Relaxed structures: P63/mmc Ti(10-10) on P21/c ZrO2(110)

3 cells of Ti(10-10) on 1 of ZrO2(110), with [1-21-3] along [001]; the film is strained by −1.9% and −3.2% in the plane and +3.1% along its normal. The learned potential PET-MAD placed the film on the substrate, for up to three pairs of terminations. DFT then relaxed up to 6 Å on each side of the interface, with the rest of the substrate held and the rest of the film rigid, and the same atoms of each slab alone.

The strained slab of P63/mmc Ti(10-10) alone (Ti30), relaxed in r2SCAN+rVV10:
30
Lattice="5.3182 0 0 -0.8306 7.2795 0 0 0 25.6" pbc="T T F"
Ti 0.266 0.039 7.189
Ti 1.763 2.464 7.191
Ti 3.259 4.891 7.187
Ti 2.929 0.033 8.13
Ti 4.424 2.461 8.132
Ti 0.601 4.888 8.134
Ti 1.019 1.243 9.671
Ti 2.516 3.67 9.67
Ti 4.01 6.096 9.669
Ti 3.679 1.242 10.733
Ti -0.143 3.669 10.736
Ti 1.352 6.095 10.734
Ti 0.275 0.033 12.29
Ti 1.771 2.459 12.29
Ti 3.267 4.886 12.29
Ti 2.936 0.037 13.316
Ti 4.432 2.464 13.316
Ti 0.61 4.89 13.316
Ti 1.022 1.249 14.874
Ti 2.518 3.675 14.874
Ti 4.014 6.102 14.874
Ti 3.682 1.255 15.926
Ti -0.14 3.681 15.926
Ti 1.356 6.108 15.926
Ti 0.266 0.022 17.427
Ti 1.762 2.449 17.427
Ti 3.258 4.875 17.427
Ti 2.924 0.033 18.421
Ti 4.419 2.459 18.421
Ti 0.597 4.886 18.421
